Relaxed structures: R3m GeTe(11-20) on Pm-3m LaAlO3(110)

3 cells of GeTe(11-20) on 4 of LaAlO3(110), with [1-102] along [001]; the film is strained by +4.4% and −0.7% in the plane and −0.6% along its normal. The learned potential PET-MAD placed the film on the substrate, for up to three pairs of terminations. DFT then relaxed up to 6 Å on each side of the interface, with the rest of the substrate held and the rest of the film rigid, and the same atoms of each slab alone.

The interface (28 Al, 33 Ge, 28 La, 84 O and 33 Te atoms), relaxed in r2SCAN+rVV10:
206
Lattice="7.5497 0 0 0 10.6769 0 0 0 56" pbc="T T F"
O 1.888 4.324 7.473
O 5.663 4.324 7.473
O 1.888 9.662 7.473
O 5.663 9.662 7.473
O 0.001 2.528 8.374
O 3.776 2.528 8.374
La 0.001 5.275 8.438
La 3.776 5.275 8.438
O 0.001 7.867 8.374
O 3.776 7.867 8.374
La 0.001 10.613 8.438
La 3.776 10.613 8.438
Al 1.889 2.824 8.547
Al 5.664 2.824 8.547
Al 1.889 8.163 8.547
Al 5.664 8.163 8.547
O 1.889 1.278 9.682
O 5.664 1.278 9.682
O 1.889 6.617 9.682
O 5.664 6.617 9.682
O 1.887 3.895 9.999
O 5.662 3.895 9.999
O 1.887 9.234 9.999
O 5.662 9.234 9.999
O 0 0.019 11.157
Al 1.888 0.003 11.157
O 3.775 0.019 11.157
Al 5.663 0.003 11.157
La 3.773 2.647 11.183
La 7.548 2.647 11.183
Al 1.888 5.342 11.157
Al 5.663 5.342 11.157
O 0 5.357 11.157
O 3.775 5.357 11.157
La 3.773 7.986 11.183
La 7.548 7.986 11.183
O 1.888 1.38 12.451
O 5.663 1.38 12.451
O 1.888 6.718 12.451
O 5.663 6.718 12.451
O 1.89 4.064 12.565
O 5.664 4.064 12.565
O 1.89 9.403 12.565
O 5.664 9.403 12.565
La 0 0 13.833
La 3.775 0 13.833
O 0 2.669 13.833
Al 1.887 2.669 13.833
O 3.775 2.669 13.833
Al 5.662 2.669 13.833
La 0 5.338 13.833
La 3.775 5.338 13.833
O 0 8.008 13.833
Al 1.887 8.008 13.833
O 3.775 8.008 13.833
Al 5.662 8.008 13.833
O 1.887 1.335 15.168
O 5.662 1.335 15.168
O 1.887 4.004 15.168
O 5.662 4.004 15.168
O 1.887 6.673 15.168
O 5.662 6.673 15.168
O 1.887 9.342 15.168
O 5.662 9.342 15.168
O 0 0 16.502
Al 1.887 0 16.502
O 3.775 0 16.502
Al 5.662 0 16.502
La 0 2.669 16.502
La 3.775 2.669 16.502
O 0 5.338 16.502
Al 1.887 5.338 16.502
O 3.775 5.338 16.502
Al 5.662 5.338 16.502
La 0 8.008 16.502
La 3.775 8.008 16.502
O 1.887 1.335 17.837
O 5.662 1.335 17.837
O 1.887 4.004 17.837
O 5.662 4.004 17.837
O 1.887 6.673 17.837
O 5.662 6.673 17.837
O 1.887 9.342 17.837
O 5.662 9.342 17.837
La 0 0 19.172
La 3.775 0 19.172
O 0 2.669 19.172
Al 1.887 2.669 19.172
O 3.775 2.669 19.172
Al 5.662 2.669 19.172
La 0 5.338 19.172
La 3.775 5.338 19.172
O 0 8.008 19.172
Al 1.887 8.008 19.172
O 3.775 8.008 19.172
Al 5.662 8.008 19.172
O 5.66 4.074 20.425
O 1.894 9.419 20.42
O 1.889 4.052 20.476
O 5.66 9.392 20.477
O 1.921 1.391 20.583
O 5.635 1.394 20.581
O 1.905 6.731 20.572
O 5.644 6.718 20.559
O 0.004 0.066 21.809
La 7.545 2.639 21.838
La 3.787 2.659 21.843
Al 5.662 5.327 21.838
O 0.004 5.38 21.829
La 0.001 7.997 21.813
La 3.767 7.998 21.829
Al 5.673 0.013 21.879
Al 1.888 5.34 21.863
O 3.773 5.337 21.876
Al 1.881 10.663 21.853
O 3.775 10.67 21.905
O 5.715 3.857 22.963
O 1.813 9.182 22.954
O 1.844 3.94 23.11
O 5.747 9.296 23.093
O 1.869 6.59 23.341
O 5.686 6.579 23.324
O 1.875 1.215 23.395
O 5.677 1.257 23.368
O 3.799 7.934 24.406
Al 1.903 8.127 24.442
Al 5.658 8.101 24.403
O 3.778 2.617 24.488
Al 1.87 2.751 24.457
Al 5.677 2.833 24.472
La 7.538 5.34 24.527
O 7.548 2.546 24.584
La 3.754 5.292 24.62
O 7.531 7.886 24.612
La 3.781 10.663 24.609
La 0.013 10.629 24.663
O 5.669 4.434 25.418
O 1.961 9.637 25.427
O 5.579 9.42 25.726
O 1.904 4.002 25.77
Ge 1.028 4.461 27.422
Te 2.693 6.593 27.432
Ge 5.721 8.554 27.464
Te 5.557 2.423 27.691
Ge 3.264 1.099 27.825
Te 0.409 9.969 27.918
Te 1.782 2.72 29.52
Ge 1.833 8.124 29.603
Te 4.128 9.88 29.575
Ge 6.991 1.023 29.703
Ge 4.622 4.471 29.7
Te 6.769 6.228 29.723
Te 3.009 6.231 31.718
Te 5.466 2.731 31.795
Ge 0.792 4.625 31.762
Ge 5.886 7.935 31.763
Ge 3.294 0.951 31.921
Te 0.464 9.749 31.863
Ge 7.097 0.781 33.844
Te 1.728 2.691 33.846
Ge 4.581 4.34 33.844
Te 6.761 6.25 33.846
Ge 2.064 7.899 33.844
Te 4.245 9.809 33.846
Ge 3.322 0.781 35.92
Te 5.503 2.691 35.922
Ge 0.806 4.34 35.92
Te 2.986 6.25 35.922
Ge 5.839 7.899 35.92
Te 0.47 9.809 35.922
Ge 7.097 0.781 37.997
Te 1.728 2.691 37.999
Ge 4.581 4.34 37.997
Te 6.761 6.25 37.999
Ge 2.064 7.899 37.997
Te 4.245 9.809 37.999
Ge 3.322 0.781 40.073
Te 5.503 2.691 40.075
Ge 0.806 4.34 40.073
Te 2.986 6.25 40.075
Ge 5.839 7.899 40.073
Te 0.47 9.809 40.075
Ge 7.097 0.781 42.149
Ge 4.581 4.34 42.149
Ge 2.064 7.899 42.149
Te 1.728 2.691 42.151
Te 6.761 6.25 42.151
Te 4.245 9.809 42.151
Ge 3.353 0.948 44.122
Ge 0.836 4.507 44.122
Ge 5.869 8.066 44.122
Te 5.477 2.674 44.207
Te 2.961 6.233 44.207
Te 0.444 9.792 44.207
Te 1.672 2.738 46.416
Te 6.705 6.297 46.416
Te 4.189 9.856 46.416
Ge 6.926 0.942 46.581
Ge 4.409 4.501 46.581
Ge 1.893 8.06 46.581
Ge 3.225 1.123 48.21
Ge 0.708 4.682 48.21
Ge 5.742 8.241 48.21
Te 5.439 2.687 48.437
Te 2.923 6.245 48.437
Te 0.406 9.804 48.437

The strained slab of R3m GeTe(11-20) alone (33 Ge and 33 Te atoms), relaxed in r2SCAN+rVV10:
66
Lattice="7.5497 0 0 0 10.6769 0 0 0 34.56" pbc="T T F"
Te 5.457 2.711 6.896
Te 2.94 6.271 6.896
Te 0.424 9.829 6.896
Ge 3.264 1.189 7.103
Ge 0.748 4.747 7.105
Ge 5.78 8.308 7.104
Ge 6.954 0.993 8.739
Ge 4.438 4.552 8.739
Ge 1.921 8.112 8.739
Te 1.684 2.78 8.89
Te 6.718 6.34 8.89
Te 4.2 9.9 8.89
Te 5.498 2.695 11.076
Te 2.981 6.254 11.076
Te 0.465 9.813 11.076
Ge 3.389 0.979 11.18
Ge 0.872 4.538 11.18
Ge 5.905 8.097 11.18
Ge 7.118 0.805 13.129
Te 1.749 2.716 13.131
Ge 4.602 4.364 13.129
Te 6.782 6.275 13.131
Ge 2.085 7.923 13.129
Te 4.266 9.834 13.131
Ge 3.343 0.805 15.205
Te 5.524 2.716 15.207
Ge 0.827 4.364 15.205
Te 3.007 6.275 15.207
Ge 5.86 7.923 15.205
Te 0.491 9.834 15.207
Ge 7.118 0.805 17.281
Te 1.749 2.716 17.283
Ge 4.602 4.364 17.281
Te 6.782 6.275 17.283
Ge 2.085 7.923 17.281
Te 4.266 9.834 17.283
Ge 3.343 0.805 19.357
Te 5.524 2.716 19.359
Ge 0.827 4.364 19.357
Te 3.007 6.275 19.359
Ge 5.86 7.923 19.357
Te 0.491 9.834 19.359
Ge 7.118 0.805 21.433
Te 1.749 2.716 21.435
Ge 4.602 4.364 21.433
Te 6.782 6.275 21.435
Ge 2.085 7.923 21.433
Te 4.266 9.834 21.435
Ge 3.374 0.973 23.407
Ge 0.857 4.532 23.407
Ge 5.89 8.091 23.407
Te 5.498 2.699 23.492
Te 2.982 6.258 23.492
Te 0.465 9.817 23.492
Te 1.693 2.763 25.701
Te 6.726 6.322 25.701
Te 4.21 9.881 25.701
Ge 6.947 0.967 25.866
Ge 4.43 4.526 25.866
Ge 1.914 8.085 25.866
Ge 3.246 1.147 27.495
Ge 0.729 4.706 27.495
Ge 5.763 8.265 27.495
Te 5.46 2.711 27.722
Te 2.944 6.27 27.722
Te 0.427 9.829 27.722
